Relaxed structures from a DFT study of the reaction SiH4(g) → SiH3* + H* (dissociative adsorption) at the two atoms of one dimer (bare Ge and bare Ge) on clean Si(001)-2×1, with its top two layers of Ge

They can include metastable forms and reference structures, such as a clean host or a free molecule. Learned potentials proposed many of the starting structures, and made any amorphous part.

A slab (Ge32H36Si81), relaxed in r2SCAN+rVV10 with the first 64 atoms held:
149
Lattice="15.3748 0 0 0 15.3748 0 0 0 25" pbc="T T F"
H 1.922 0.789 6
H 5.766 0.789 6
H 9.609 0.789 6
H 13.453 0.789 6
H 1.922 3.055 6
H 5.766 3.055 6
H 9.609 3.055 6
H 13.453 3.055 6
H 1.922 4.633 6
H 5.766 4.633 6
H 9.609 4.633 6
H 13.453 4.633 6
H 1.922 6.899 6
H 5.766 6.899 6
H 9.609 6.899 6
H 13.453 6.899 6
H 1.922 8.476 6
H 5.766 8.476 6
H 9.609 8.476 6
H 13.453 8.476 6
H 1.922 10.742 6
H 5.766 10.742 6
H 9.609 10.742 6
H 13.453 10.742 6
H 1.922 12.32 6
H 5.766 12.32 6
H 9.609 12.32 6
H 13.453 12.32 6
H 1.922 14.586 6
H 5.766 14.586 6
H 9.609 14.586 6
H 13.453 14.586 6
Si 1.922 1.922 6.968
Si 5.766 1.922 6.968
Si 9.609 1.922 6.968
Si 13.453 1.922 6.968
Si 1.922 5.766 6.968
Si 5.766 5.766 6.968
Si 9.609 5.766 6.968
Si 13.453 5.766 6.968
Si 1.922 9.609 6.968
Si 5.766 9.609 6.968
Si 9.609 9.609 6.968
Si 13.453 9.609 6.968
Si 1.922 13.453 6.968
Si 5.766 13.453 6.968
Si 9.609 13.453 6.968
Si 13.453 13.453 6.968
Si 0 1.922 8.327
Si 3.844 1.922 8.327
Si 7.687 1.922 8.327
Si 11.531 1.922 8.327
Si 0 5.766 8.327
Si 3.844 5.766 8.327
Si 7.687 5.766 8.327
Si 11.531 5.766 8.327
Si 0 9.609 8.327
Si 3.844 9.609 8.327
Si 7.687 9.609 8.327
Si 11.531 9.609 8.327
Si 0 13.453 8.327
Si 3.844 13.453 8.327
Si 7.687 13.453 8.327
Si 11.531 13.453 8.327
Si 3.883 0 9.688
Si 7.675 0 9.682
Si 11.569 0 9.688
Si 15.361 0 9.681
Si 3.858 3.844 9.682
Si 7.65 3.844 9.688
Si 11.545 3.842 9.679
Si 15.335 3.844 9.688
Si 3.883 7.687 9.687
Si 7.674 7.688 9.68
Si 11.57 7.687 9.686
Si 15.361 7.687 9.681
Si 3.857 11.531 9.681
Si 7.65 11.531 9.688
Si 11.545 11.532 9.679
Si 15.334 11.531 9.687
Si 1.934 0.001 10.977
Si 9.621 -0.001 10.982
Si 1.91 3.844 10.978
Si 9.602 3.84 10.977
Si 1.934 7.688 10.978
Si 9.621 7.687 10.974
Si 1.909 11.532 10.977
Si 9.601 11.531 10.978
Si 5.788 0.001 11.11
Si 13.473 -0.001 11.11
Si 5.745 3.844 11.109
Si 13.43 3.843 11.108
Si 5.787 7.688 11.108
Si 13.473 7.688 11.108
Si 5.745 11.532 11.108
Si 13.429 11.531 11.108
Si 1.921 1.922 12.308
Si 9.609 1.921 12.313
Si 1.921 5.766 12.309
Si 9.608 5.762 12.299
Si 1.919 9.611 12.307
Si 9.607 9.609 12.303
Si 1.921 13.454 12.307
Si 9.608 13.451 12.311
Si 5.767 1.923 12.493
Si 13.45 1.922 12.492
Si 5.767 5.766 12.494
Si 13.445 5.765 12.491
Si 5.766 9.61 12.491
Si 13.443 9.609 12.491
Si 5.766 13.453 12.494
Si 13.449 13.452 12.494
Ge 3.791 1.79 13.843
Ge 11.479 1.789 13.849
Ge 0.051 2.054 13.842
Ge 7.738 2.056 13.85
Ge 0.047 5.626 13.84
Ge 7.754 5.63 13.823
Ge 3.792 5.902 13.844
Ge 11.471 5.912 13.84
Ge 3.79 9.482 13.84
Ge 11.47 9.466 13.844
Ge 0.046 9.746 13.838
Ge 7.749 9.746 13.826
Ge 0.051 13.316 13.843
Ge 7.74 13.317 13.849
Ge 3.79 13.591 13.843
Ge 11.476 13.585 13.849
Ge 8.66 -0.001 14.685
Ge 2.873 3.846 14.68
Ge 10.561 3.85 14.673
Ge 0.959 7.687 14.668
Ge 2.871 11.535 14.68
Ge 10.556 11.526 14.678
Ge 0.97 15.373 14.679
Ge 8.609 7.688 14.755
Ge 3.337 0.003 15.532
Ge 11.027 0 15.536
Ge 0.505 3.842 15.531
Ge 8.197 3.856 15.523
Ge 3.32 7.693 15.52
Ge 11.025 7.687 15.547
Ge 0.504 11.529 15.531
Ge 8.189 11.518 15.527
H 7.762 7.785 16.564
H 5.994 6.197 17.039
Si 6.795 7.289 17.628
H 5.969 8.456 18.001
H 7.631 6.817 18.753
